Relaxed structures from a DFT study of Co in place of Zn at the 180° domain wall on (21-30) in wurtzite ZnO

They can include metastable forms and reference structures, such as a clean host or a free molecule. Learned potentials proposed many of the starting structures, and made any amorphous part.

The defect with the wall at one place (CoO108Zn107, net moment 3 μB), relaxed in r2SCAN+rVV10:
216
Lattice="10.3901 0 0 0 8.5351 0 -0.0003 3.0373 28.6637" pbc="T T T"
O 2.861 0.242 0.388
O 8.056 0.242 0.388
Zn 4.89 0.258 0.399
Zn 10.085 0.258 0.399
Zn 2.292 2.05 0.758
O 0.263 2.069 0.753
O 5.458 2.069 0.753
Zn 7.487 2.05 0.758
O 2.858 5.736 1.46
Zn 4.884 5.743 1.476
O 8.053 5.736 1.46
Zn 10.079 5.743 1.476
O 0.282 7.567 1.797
Zn 2.257 7.558 1.783
O 5.478 7.567 1.797
Zn 7.452 7.558 1.783
O 2.877 2.685 2.504
Zn 4.849 2.687 2.499
O 8.073 2.685 2.504
Zn 10.045 2.687 2.499
Zn 2.253 4.513 2.847
Zn 7.448 4.513 2.847
O 0.281 4.512 2.859
O 5.476 4.512 2.859
O 2.874 8.173 3.553
Zn 4.844 8.179 3.559
O 8.069 8.173 3.552
Zn 10.039 8.179 3.559
O 0.277 1.47 3.913
Zn 2.248 1.463 3.912
O 5.472 1.47 3.913
Zn 7.443 1.463 3.912
O 2.874 5.122 4.612
Zn 4.844 5.124 4.619
O 8.069 5.122 4.612
Zn 10.039 5.124 4.619
O 0.277 6.954 4.961
Zn 2.25 6.952 4.958
O 5.471 6.954 4.961
Zn 7.445 6.952 4.958
O 2.874 2.073 5.673
Zn 4.847 2.075 5.676
O 8.069 2.073 5.673
Zn 10.042 2.075 5.676
O 0.276 3.905 6.021
Zn 2.247 3.902 6.015
O 5.471 3.905 6.021
Zn 7.442 3.902 6.015
O 2.874 7.557 6.721
Zn 4.846 7.563 6.722
O 8.069 7.557 6.721
Zn 10.041 7.563 6.722
Zn 2.247 0.848 7.075
Zn 7.442 0.848 7.075
O 0.276 0.853 7.081
O 5.471 0.853 7.081
O 2.878 4.514 7.775
Zn 4.85 4.513 7.786
O 8.073 4.514 7.775
Zn 10.045 4.513 7.786
O 0.28 6.342 8.13
Zn 2.252 6.339 8.135
O 5.475 6.342 8.13
Zn 7.447 6.339 8.135
O 2.88 1.459 8.837
O 8.075 1.459 8.837
Zn 4.854 1.468 8.851
Zn 10.049 1.468 8.851
O 0.26 3.29 9.174
Zn 2.286 3.283 9.158
O 5.455 3.29 9.174
Zn 7.481 3.283 9.158
O 2.86 6.958 9.88
Zn 4.889 6.976 9.876
O 8.055 6.958 9.88
Zn 10.084 6.976 9.876
O 0.263 8.784 10.246
Zn 2.292 8.769 10.235
O 5.458 8.784 10.246
Zn 7.487 8.769 10.235
Zn 0.299 3.91 11.036
O 2.328 3.894 11.024
Zn 5.494 3.91 11.036
O 7.523 3.895 11.024
Zn 2.897 5.703 11.392
O 4.926 5.722 11.387
Zn 8.092 5.703 11.391
O 10.121 5.722 11.387
Zn 0.305 9.395 12.113
O 2.331 9.388 12.097
Zn 5.5 9.395 12.113
O 7.526 9.388 12.097
Zn 2.932 2.675 12.42
O 4.906 2.684 12.433
Zn 8.127 2.675 12.42
O 10.101 2.684 12.433
Zn 0.34 6.341 13.131
O 2.311 6.338 13.137
Zn 5.535 6.341 13.132
O 7.506 6.338 13.137
Zn 2.936 8.166 13.486
O 4.908 8.165 13.497
Zn 8.131 8.166 13.486
O 10.104 8.165 13.497
Zn 0.345 3.295 14.195
O 2.315 3.29 14.189
Zn 5.54 3.295 14.195
O 7.51 3.29 14.189
Zn 2.941 5.116 14.545
O 4.912 5.122 14.545
Zn 8.136 5.116 14.545
O 10.108 5.122 14.545
Zn 0.345 8.777 15.256
O 2.315 8.774 15.251
Zn 5.54 8.777 15.256
O 7.51 8.774 15.251
Zn 2.939 2.07 15.595
O 4.912 2.071 15.598
Zn 8.134 2.07 15.595
O 10.108 2.071 15.598
Zn 0.343 5.729 16.305
O 2.315 5.728 16.304
Zn 5.538 5.728 16.305
O 7.51 5.728 16.304
Zn 2.941 7.556 16.658
O 4.913 7.557 16.66
Zn 8.135 7.556 16.658
O 10.108 7.557 16.66
Zn 0.343 2.679 17.359
O 2.316 2.678 17.358
Zn 5.537 2.679 17.36
O 7.51 2.678 17.358
Zn 2.939 4.507 17.712
O 4.913 4.508 17.712
Zn 8.135 4.507 17.71
O 10.107 4.507 17.708
Zn 0.343 8.167 18.42
O 2.315 8.166 18.418
Zn 5.538 8.166 18.42
O 7.51 8.165 18.418
Zn 2.94 9.995 18.767
O 4.913 9.995 18.769
Zn 8.135 9.995 18.767
O 10.108 9.996 18.768
Co 0.337 5.118 19.472
O 2.317 5.117 19.471
Zn 5.538 5.118 19.472
O 7.511 5.117 19.471
Zn 2.939 6.945 19.825
O 4.913 6.946 19.827
Zn 8.135 6.947 19.826
O 10.106 6.951 19.828
Zn 0.343 10.603 20.53
O 2.315 10.603 20.529
Zn 5.537 10.603 20.53
O 7.51 10.603 20.528
Zn 2.939 3.898 20.877
O 4.913 3.898 20.879
Zn 8.136 3.897 20.878
O 10.107 3.895 20.882
Zn 0.343 7.557 21.587
O 2.315 7.556 21.585
Zn 5.537 7.557 21.586
O 7.51 7.556 21.586
Zn 2.94 9.384 21.938
O 4.913 9.386 21.939
Zn 8.135 9.384 21.937
O 10.108 9.386 21.939
Zn 0.343 4.508 22.639
O 2.315 4.507 22.637
Zn 5.537 4.508 22.639
O 7.51 4.507 22.637
Zn 2.941 6.335 22.992
O 4.913 6.336 22.994
Zn 8.135 6.335 22.993
O 10.108 6.336 22.993
Zn 0.341 9.994 23.702
O 2.315 9.992 23.699
Zn 5.537 9.994 23.702
O 7.51 9.992 23.699
Zn 2.942 3.287 24.041
O 4.913 3.289 24.046
Zn 8.137 3.287 24.041
O 10.108 3.29 24.047
Zn 0.343 6.948 24.752
O 2.315 6.942 24.752
Zn 5.538 6.947 24.752
O 7.51 6.942 24.752
Zn 2.942 8.768 25.102
O 4.913 8.773 25.108
Zn 8.137 8.769 25.102
O 10.108 8.774 25.108
Zn 0.338 3.898 25.812
O 2.311 3.899 25.8
Zn 5.533 3.898 25.811
O 7.506 3.899 25.801
Zn 2.937 5.723 26.166
O 4.909 5.726 26.16
Zn 8.132 5.723 26.166
O 10.104 5.726 26.16
Zn 0.334 9.389 26.878
O 2.309 9.379 26.864
Zn 5.53 9.389 26.878
O 7.504 9.38 26.864
Zn 2.902 11.204 27.185
O 4.929 11.211 27.201
Zn 8.098 11.204 27.185
O 10.124 11.211 27.201
O 2.328 6.342 27.91
O 7.523 6.342 27.91
Zn 0.3 6.361 27.906
Zn 5.495 6.361 27.906
Zn 2.897 8.154 28.261
O 4.926 8.169 28.273
Zn 8.092 8.154 28.261
O 10.12 8.169 28.273

The defect with the wall at one place (CoO108Zn107, net moment 3 μB), relaxed in r2SCAN+rVV10:
216
Lattice="10.3901 0 0 0 8.5351 0 -0.0003 3.0373 28.6637" pbc="T T T"
O 2.862 0.242 0.391
O 8.058 0.242 0.391
Zn 4.891 0.257 0.403
Zn 10.086 0.257 0.403
O 0.265 2.069 0.753
Zn 2.293 2.05 0.758
O 5.46 2.069 0.754
Zn 7.488 2.05 0.758
O 2.859 5.736 1.463
Zn 4.886 5.742 1.48
O 8.054 5.736 1.464
Zn 10.081 5.742 1.48
O 0.284 7.567 1.8
Zn 2.258 7.558 1.786
O 5.479 7.567 1.8
Zn 7.454 7.558 1.786
O 2.879 2.685 2.504
Zn 4.851 2.688 2.498
O 8.074 2.686 2.504
Zn 10.046 2.688 2.498
O 0.282 4.512 2.863
Zn 2.255 4.513 2.853
O 5.477 4.512 2.863
Zn 7.45 4.513 2.853
O 2.875 8.173 3.556
Zn 4.846 8.178 3.562
O 8.07 8.173 3.556
Zn 10.041 8.178 3.562
O 0.278 1.47 3.911
Zn 2.25 1.464 3.911
O 5.473 1.469 3.911
Zn 7.445 1.464 3.912
O 2.875 5.121 4.618
Zn 4.846 5.124 4.623
O 8.07 5.122 4.618
Zn 10.041 5.124 4.623
O 0.278 6.953 4.965
Zn 2.251 6.952 4.962
O 5.473 6.954 4.965
Zn 7.446 6.952 4.962
O 2.876 2.075 5.67
Zn 4.848 2.075 5.672
O 8.07 2.075 5.671
Zn 10.042 2.076 5.671
O 0.278 3.904 6.027
Zn 2.25 3.903 6.025
O 5.473 3.904 6.027
Zn 7.445 3.904 6.025
O 2.876 7.559 6.725
Zn 4.849 7.561 6.727
O 8.07 7.561 6.725
Zn 10.042 7.561 6.726
O 0.28 0.854 7.073
Zn 2.251 0.853 7.076
O 5.473 0.855 7.079
Zn 7.447 0.855 7.079
O 2.876 4.513 7.785
Zn 4.848 4.513 7.787
O 8.07 4.513 7.785
Zn 10.042 4.514 7.787
O 0.278 6.344 8.135
Zn 2.251 6.342 8.134
O 5.473 6.343 8.136
Zn 7.445 6.343 8.135
O 2.873 1.464 8.837
Zn 4.847 1.465 8.839
O 8.071 1.465 8.838
Co 10.051 1.465 8.837
O 0.279 3.299 9.194
Zn 2.25 3.294 9.193
O 5.473 3.293 9.194
Zn 7.447 3.292 9.192
O 2.876 6.949 9.896
Zn 4.848 6.951 9.897
O 8.07 6.951 9.896
Zn 10.042 6.951 9.896
O 0.279 8.778 10.249
Zn 2.25 8.778 10.245
O 5.473 8.781 10.246
Zn 7.446 8.781 10.243
O 2.876 3.903 10.953
Zn 4.848 3.904 10.953
O 8.07 3.903 10.953
Zn 10.042 3.904 10.953
O 0.277 5.733 11.306
Zn 2.25 5.731 11.304
O 5.472 5.733 11.307
Zn 7.445 5.732 11.305
O 2.876 9.39 12.004
Zn 4.848 9.39 12.006
O 8.07 9.39 12.004
Zn 10.042 9.39 12.006
O 0.277 2.684 12.36
Zn 2.249 2.683 12.359
O 5.472 2.684 12.361
Zn 7.444 2.683 12.36
O 2.875 6.34 13.066
Zn 4.848 6.341 13.069
O 8.07 6.34 13.067
Zn 10.043 6.342 13.069
O 0.277 8.173 13.413
Zn 2.248 8.17 13.408
O 5.472 8.172 13.414
Zn 7.442 8.17 13.408
O 2.875 3.29 14.119
Zn 4.846 3.295 14.119
O 8.07 3.29 14.12
Zn 10.041 3.295 14.119
O 0.277 5.121 14.475
Zn 2.247 5.116 14.469
O 5.472 5.121 14.476
Zn 7.442 5.116 14.469
O 2.878 8.782 15.168
Zn 4.851 8.781 15.178
O 8.073 8.782 15.168
Zn 10.046 8.781 15.178
O 0.28 2.073 15.527
Zn 2.252 2.071 15.533
O 5.476 2.073 15.527
Zn 7.447 2.071 15.533
O 2.88 5.727 16.231
Zn 4.855 5.736 16.245
O 8.075 5.727 16.231
Zn 10.05 5.736 16.245
O 0.26 7.559 16.567
Zn 2.287 7.552 16.551
O 5.455 7.558 16.568
Zn 7.482 7.552 16.552
O 2.861 2.69 17.277
Zn 4.889 2.708 17.273
O 8.056 2.69 17.277
Zn 10.084 2.709 17.273
O 0.264 4.517 17.64
Zn 2.292 4.502 17.628
O 5.459 4.517 17.64
Zn 7.487 4.502 17.628
Zn 0.3 8.178 18.43
O 2.328 8.162 18.418
Zn 5.495 8.178 18.43
O 7.523 8.162 18.418
Zn 2.898 9.97 18.788
O 4.926 9.989 18.784
Zn 8.093 9.97 18.788
O 10.121 9.989 18.784
Zn 0.306 5.128 19.506
O 2.332 5.121 19.49
Zn 5.501 5.128 19.506
O 7.527 5.121 19.49
Zn 2.933 6.943 19.814
Zn 8.128 6.943 19.814
O 4.907 6.952 19.828
O 10.102 6.953 19.827
Zn 0.34 10.607 20.529
O 2.312 10.605 20.535
Zn 5.535 10.607 20.529
O 7.507 10.605 20.535
Zn 2.937 3.898 20.878
O 4.909 3.897 20.89
Zn 8.132 3.898 20.878
O 10.104 3.897 20.889
Zn 0.345 7.564 21.59
O 2.316 7.558 21.583
Zn 5.54 7.564 21.59
O 7.511 7.558 21.583
Zn 2.942 9.383 21.942
O 4.913 9.389 21.944
Zn 8.137 9.383 21.943
O 10.108 9.39 21.944
Zn 0.345 4.509 22.649
O 2.316 4.506 22.643
Zn 5.54 4.509 22.649
O 7.511 4.506 22.643
Zn 2.94 6.337 22.988
O 4.913 6.339 22.992
Zn 8.135 6.336 22.988
O 10.108 6.339 22.992
Zn 0.343 9.995 23.706
O 2.316 9.993 23.703
Zn 5.538 9.995 23.706
O 7.511 9.993 23.703
Zn 2.943 3.287 24.045
Zn 8.138 3.287 24.045
O 4.914 3.29 24.052
O 10.109 3.29 24.052
Zn 0.344 6.948 24.752
O 2.316 6.942 24.751
Zn 5.54 6.948 24.752
O 7.511 6.942 24.751
Zn 2.943 8.768 25.105
O 4.914 8.773 25.112
Zn 8.139 8.768 25.105
O 10.109 8.773 25.112
Zn 0.34 3.898 25.817
O 2.312 3.899 25.805
Zn 5.535 3.898 25.817
O 7.507 3.899 25.805
Zn 2.938 5.724 26.165
O 4.91 5.727 26.16
Zn 8.133 5.724 26.165
O 10.105 5.727 26.16
Zn 0.336 9.388 26.881
O 2.31 9.379 26.867
Zn 5.531 9.388 26.881
O 7.506 9.379 26.867
Zn 2.904 11.203 27.188
O 4.93 11.21 27.204
Zn 8.099 11.203 27.188
O 10.125 11.21 27.204
O 2.33 6.343 27.91
O 7.525 6.342 27.911
Zn 0.301 6.361 27.906
Zn 5.496 6.361 27.906
Zn 2.898 8.154 28.265
O 4.927 8.169 28.277
Zn 8.093 8.153 28.265
O 10.122 8.169 28.277

The defect with the wall at one place (CoO108Zn107, net moment 3 μB), relaxed in r2SCAN+rVV10:
216
Lattice="10.3901 0 0 0 8.5351 0 -0.0003 3.0373 28.6637" pbc="T T T"
O 2.861 0.242 0.387
O 8.056 0.242 0.387
Zn 4.89 0.258 0.398
Zn 10.085 0.258 0.398
Zn 2.292 2.05 0.757
O 0.263 2.069 0.753
O 5.458 2.069 0.753
Zn 7.487 2.05 0.757
O 2.858 5.736 1.459
Zn 4.884 5.743 1.475
O 8.053 5.736 1.459
Zn 10.079 5.743 1.475
O 0.283 7.567 1.796
Zn 2.257 7.558 1.782
O 5.478 7.567 1.796
Zn 7.452 7.558 1.782
O 2.878 2.684 2.503
Zn 4.85 2.687 2.498
O 8.073 2.685 2.503
Zn 10.045 2.687 2.498
Zn 2.253 4.513 2.847
Zn 7.448 4.513 2.847
O 0.281 4.512 2.858
O 5.476 4.512 2.858
O 2.874 8.173 3.552
Zn 4.845 8.179 3.558
O 8.069 8.173 3.552
Zn 10.04 8.179 3.558
O 0.277 1.47 3.912
Zn 2.249 1.463 3.911
O 5.472 1.469 3.912
Zn 7.444 1.463 3.911
O 2.874 5.122 4.611
Zn 4.845 5.124 4.618
O 8.069 5.122 4.612
Zn 10.04 5.124 4.618
O 0.277 6.954 4.96
Zn 2.25 6.952 4.957
O 5.472 6.954 4.96
Zn 7.445 6.952 4.958
O 2.875 2.073 5.672
Zn 4.848 2.075 5.675
O 8.07 2.073 5.672
Zn 10.043 2.075 5.675
O 0.277 3.905 6.02
Zn 2.247 3.902 6.014
O 5.472 3.905 6.021
Zn 7.442 3.902 6.014
O 2.875 7.557 6.72
Zn 4.846 7.563 6.721
O 8.07 7.557 6.72
Zn 10.041 7.564 6.721
Zn 2.247 0.848 7.074
Zn 7.442 0.848 7.074
O 0.277 0.854 7.081
O 5.472 0.853 7.08
O 2.879 4.515 7.774
Zn 4.851 4.513 7.785
O 8.074 4.515 7.774
Zn 10.046 4.514 7.785
O 0.281 6.342 8.129
Zn 2.253 6.339 8.135
O 5.476 6.342 8.129
Zn 7.448 6.339 8.134
O 2.881 1.459 8.836
Zn 4.855 1.468 8.85
O 8.076 1.459 8.836
Zn 10.05 1.468 8.85
O 0.261 3.291 9.173
Zn 2.287 3.283 9.157
O 5.456 3.29 9.173
Zn 7.482 3.284 9.157
O 2.861 6.958 9.88
Zn 4.89 6.976 9.875
O 8.056 6.958 9.88
Zn 10.085 6.976 9.875
O 0.264 8.784 10.245
Zn 2.293 8.769 10.234
O 5.459 8.784 10.245
Zn 7.488 8.769 10.234
Zn 0.3 3.91 11.035
O 2.329 3.894 11.024
Zn 5.494 3.91 11.035
O 7.523 3.894 11.024
Zn 2.898 5.703 11.391
O 4.927 5.721 11.386
Zn 8.093 5.703 11.391
O 10.122 5.721 11.386
Zn 0.306 9.395 12.112
O 2.332 9.388 12.096
Zn 5.5 9.395 12.112
O 7.526 9.388 12.097
Zn 2.932 2.676 12.42
O 4.907 2.684 12.432
Zn 8.128 2.675 12.418
O 10.1 2.683 12.428
Zn 0.34 6.34 13.131
O 2.312 6.338 13.137
Zn 5.535 6.34 13.131
O 7.507 6.338 13.137
Zn 2.936 8.166 13.486
O 4.909 8.164 13.496
Zn 8.132 8.165 13.486
O 10.105 8.164 13.496
Co 0.341 3.294 14.194
O 2.318 3.29 14.188
Zn 5.54 3.295 14.195
O 7.512 3.29 14.188
Zn 2.941 5.116 14.544
O 4.913 5.122 14.544
Zn 8.137 5.117 14.545
O 10.107 5.125 14.545
Zn 0.345 8.776 15.256
O 2.316 8.774 15.251
Zn 5.54 8.776 15.256
O 7.511 8.773 15.251
Zn 2.939 2.07 15.595
O 4.913 2.071 15.598
Zn 8.135 2.069 15.596
O 10.107 2.068 15.601
Zn 0.344 5.728 16.305
O 2.316 5.728 16.303
Zn 5.538 5.728 16.304
O 7.511 5.727 16.304
Zn 2.941 7.556 16.658
O 4.913 7.556 16.66
Zn 8.136 7.555 16.658
O 10.108 7.556 16.66
Zn 0.343 2.679 17.36
O 2.316 2.678 17.358
Zn 5.538 2.679 17.359
O 7.511 2.678 17.358
Zn 2.941 4.507 17.71
O 4.913 4.508 17.711
Zn 8.136 4.507 17.71
O 10.108 4.508 17.711
Zn 0.344 8.166 18.419
O 2.316 8.165 18.418
Zn 5.538 8.166 18.419
O 7.511 8.165 18.418
Zn 2.94 9.995 18.767
O 4.913 9.995 18.768
Zn 8.136 9.995 18.767
O 10.108 9.996 18.768
Zn 0.343 5.118 19.471
O 2.316 5.117 19.47
Zn 5.538 5.118 19.471
O 7.511 5.117 19.47
Zn 2.941 6.946 19.825
O 4.913 6.946 19.826
Zn 8.136 6.946 19.825
O 10.108 6.946 19.826
Zn 0.343 10.604 20.53
O 2.316 10.603 20.528
Zn 5.538 10.604 20.529
O 7.511 10.603 20.528
Zn 2.941 3.897 20.877
O 4.913 3.898 20.878
Zn 8.136 3.897 20.877
O 10.108 3.898 20.878
Zn 0.343 7.557 21.586
O 2.315 7.556 21.585
Zn 5.538 7.557 21.586
O 7.511 7.556 21.585
Zn 2.941 9.384 21.937
O 4.913 9.385 21.939
Zn 8.136 9.384 21.937
O 10.108 9.386 21.939
Zn 0.343 4.508 22.638
O 2.315 4.507 22.637
Zn 5.538 4.508 22.638
O 7.51 4.507 22.636
Zn 2.941 6.335 22.992
O 4.913 6.336 22.993
Zn 8.136 6.335 22.992
O 10.108 6.336 22.993
Zn 0.342 9.994 23.701
O 2.315 9.992 23.699
Zn 5.537 9.994 23.701
O 7.51 9.992 23.699
Zn 2.942 3.287 24.04
O 4.913 3.289 24.045
Zn 8.137 3.287 24.04
O 10.108 3.289 24.045
Zn 0.344 6.947 24.752
O 2.315 6.942 24.752
Zn 5.539 6.947 24.751
O 7.51 6.942 24.752
Zn 2.942 8.768 25.101
O 4.913 8.773 25.108
Zn 8.138 8.768 25.101
O 10.108 8.773 25.108
Zn 0.338 3.898 25.81
O 2.311 3.899 25.8
Zn 5.534 3.898 25.81
O 7.506 3.899 25.8
Zn 2.937 5.723 26.165
O 4.909 5.726 26.159
Zn 8.132 5.723 26.165
O 10.104 5.726 26.159
Zn 0.335 9.389 26.877
O 2.309 9.379 26.863
Zn 5.53 9.388 26.877
O 7.504 9.379 26.863
Zn 2.903 11.204 27.184
O 4.929 11.211 27.2
Zn 8.098 11.204 27.184
O 10.124 11.211 27.2
O 2.329 6.342 27.909
O 7.524 6.342 27.909
Zn 0.3 6.361 27.905
Zn 5.495 6.361 27.905
Zn 2.897 8.154 28.26
O 4.926 8.169 28.272
Zn 8.092 8.154 28.261
O 10.121 8.169 28.272

The defect with the wall at one place (CoO108Zn107, net moment 3 μB), relaxed in r2SCAN+rVV10:
216
Lattice="10.3901 0 0 0 8.5351 0 -0.0003 3.0373 28.6637" pbc="T T T"
O 2.861 0.242 0.388
O 8.056 0.242 0.388
Zn 4.89 0.257 0.399
Zn 10.085 0.257 0.399
O 0.263 2.069 0.75
Zn 2.292 2.05 0.755
O 5.458 2.069 0.75
Zn 7.487 2.05 0.755
O 2.858 5.736 1.46
Zn 4.884 5.742 1.476
O 8.053 5.736 1.46
Zn 10.079 5.743 1.476
O 0.283 7.567 1.797
Zn 2.257 7.558 1.783
O 5.478 7.567 1.797
Zn 7.452 7.558 1.783
O 2.878 2.686 2.5
Zn 4.85 2.689 2.495
O 8.073 2.686 2.5
Zn 10.045 2.689 2.495
Zn 2.253 4.513 2.849
Zn 7.449 4.514 2.85
O 0.281 4.513 2.86
O 5.476 4.512 2.861
O 2.874 8.172 3.553
Zn 4.845 8.177 3.56
O 8.069 8.172 3.553
Zn 10.04 8.177 3.56
O 0.277 1.469 3.907
Zn 2.248 1.463 3.906
O 5.472 1.469 3.907
Zn 7.443 1.464 3.906
O 2.874 5.122 4.615
Zn 4.845 5.125 4.62
O 8.069 5.122 4.615
Zn 10.04 5.125 4.62
O 0.277 6.955 4.964
Zn 2.25 6.952 4.96
O 5.472 6.955 4.964
Zn 7.446 6.952 4.96
O 2.874 2.075 5.665
Zn 4.846 2.076 5.667
O 8.069 2.075 5.665
Zn 10.042 2.076 5.667
O 0.277 3.904 6.023
Zn 2.249 3.903 6.021
O 5.472 3.904 6.023
Zn 7.444 3.903 6.021
O 2.874 7.559 6.724
Zn 4.848 7.561 6.728
O 8.07 7.559 6.724
Zn 10.043 7.561 6.728
O 0.277 0.857 7.073
Zn 2.248 0.853 7.068
O 5.472 0.857 7.073
Zn 7.443 0.854 7.068
O 2.875 4.509 7.781
Zn 4.846 4.515 7.782
O 8.07 4.51 7.781
Zn 10.041 4.516 7.781
O 0.277 6.342 8.135
Zn 2.248 6.336 8.128
O 5.472 6.341 8.135
Zn 7.442 6.337 8.128
O 2.879 1.466 8.828
Zn 4.851 1.465 8.839
O 8.074 1.466 8.828
Zn 10.046 1.465 8.839
O 0.281 3.293 9.187
Zn 2.252 3.29 9.193
O 5.476 3.292 9.188
Zn 7.448 3.29 9.194
O 2.881 6.947 9.891
O 8.076 6.947 9.891
Zn 4.855 6.956 9.905
Zn 10.05 6.956 9.905
O 0.261 8.778 10.228
Zn 2.287 8.771 10.212
O 5.456 8.778 10.228
Zn 7.482 8.771 10.212
O 2.861 3.909 10.937
Zn 4.89 3.928 10.933
O 8.057 3.91 10.938
Zn 10.086 3.928 10.932
O 0.264 5.737 11.301
Zn 2.293 5.721 11.289
O 5.459 5.736 11.3
Zn 7.488 5.721 11.289
Zn 0.3 9.397 12.09
O 2.329 9.382 12.079
Zn 5.495 9.397 12.09
O 7.524 9.382 12.079
Zn 2.897 2.655 12.449
O 4.927 2.673 12.444
Zn 8.094 2.654 12.448
O 10.122 2.673 12.442
Zn 0.306 6.346 13.168
O 2.332 6.34 13.151
Zn 5.501 6.347 13.167
O 7.527 6.34 13.151
Zn 2.933 8.162 13.474
O 4.907 8.171 13.488
Zn 8.128 8.162 13.474
O 10.103 8.171 13.488
Co 0.339 3.29 14.191
O 2.316 3.289 14.194
Zn 5.535 3.292 14.189
O 7.508 3.289 14.194
Zn 2.936 5.117 14.54
Zn 8.132 5.118 14.541
O 4.909 5.116 14.551
O 10.103 5.12 14.552
O 2.315 8.777 15.243
Zn 5.54 8.781 15.25
O 7.511 8.776 15.243
Zn 0.345 8.781 15.25
Zn 2.941 2.068 15.602
O 4.913 2.073 15.602
Zn 8.135 2.067 15.603
O 10.105 2.069 15.606
Zn 0.345 5.728 16.311
O 2.316 5.726 16.306
Zn 5.54 5.728 16.311
O 7.51 5.725 16.306
Zn 2.939 7.557 16.65
O 4.912 7.558 16.653
Zn 8.134 7.556 16.65
O 10.108 7.558 16.653
Zn 0.343 2.679 17.363
O 2.315 2.678 17.361
Zn 5.538 2.679 17.362
O 7.51 2.678 17.362
Zn 2.941 4.507 17.713
O 4.913 4.508 17.715
Zn 8.136 4.507 17.713
O 10.108 4.508 17.715
Zn 0.343 8.166 18.415
O 2.315 8.165 18.413
Zn 5.538 8.166 18.414
O 7.51 8.165 18.413
Zn 2.94 9.993 18.768
O 4.913 9.994 18.77
Zn 8.135 9.993 18.769
O 10.108 9.994 18.77
Zn 0.343 5.118 19.474
O 2.315 5.117 19.472
Zn 5.538 5.118 19.474
O 7.51 5.117 19.473
Zn 2.94 6.947 19.822
O 4.913 6.947 19.823
Zn 8.135 6.947 19.822
O 10.108 6.948 19.823
Zn 0.343 10.603 20.531
O 2.315 10.602 20.529
Zn 5.538 10.603 20.53
O 7.51 10.602 20.529
Zn 2.941 3.897 20.878
O 4.913 3.897 20.88
Zn 8.136 3.897 20.878
O 10.108 3.897 20.88
Zn 0.343 7.557 21.584
O 2.315 7.556 21.583
Zn 5.538 7.557 21.584
O 7.51 7.556 21.583
Zn 2.94 9.384 21.938
O 4.913 9.385 21.939
Zn 8.135 9.384 21.938
O 10.108 9.385 21.94
Zn 0.343 4.508 22.639
O 2.315 4.507 22.637
Zn 5.538 4.507 22.639
O 7.51 4.507 22.637
Zn 2.941 6.335 22.99
O 4.913 6.336 22.991
Zn 8.136 6.335 22.99
O 10.108 6.336 22.991
Zn 0.342 9.994 23.702
O 2.315 9.992 23.699
Zn 5.537 9.993 23.702
O 7.51 9.992 23.699
Zn 2.942 3.286 24.041
O 4.913 3.289 24.046
Zn 8.137 3.286 24.041
O 10.108 3.289 24.046
Zn 5.538 6.947 24.75
Zn 0.343 6.947 24.75
O 2.315 6.942 24.75
O 7.51 6.942 24.75
Zn 2.942 8.768 25.102
O 4.913 8.773 25.108
Zn 8.137 8.768 25.102
O 10.108 8.773 25.109
Zn 0.338 3.898 25.811
O 2.311 3.899 25.8
Zn 5.533 3.898 25.811
O 7.506 3.899 25.8
Zn 2.937 5.723 26.163
O 4.909 5.726 26.158
Zn 8.132 5.723 26.163
O 10.104 5.726 26.158
Zn 0.335 9.388 26.878
O 2.309 9.379 26.864
Zn 5.53 9.388 26.878
O 7.504 9.379 26.864
Zn 2.903 11.204 27.184
O 4.929 11.21 27.2
Zn 8.098 11.204 27.184
O 10.124 11.21 27.201
O 2.329 6.343 27.908
O 7.524 6.343 27.908
Zn 0.3 6.361 27.903
Zn 5.495 6.361 27.903
Zn 2.897 8.154 28.262
O 4.926 8.169 28.273
Zn 8.092 8.154 28.262
O 10.121 8.169 28.273
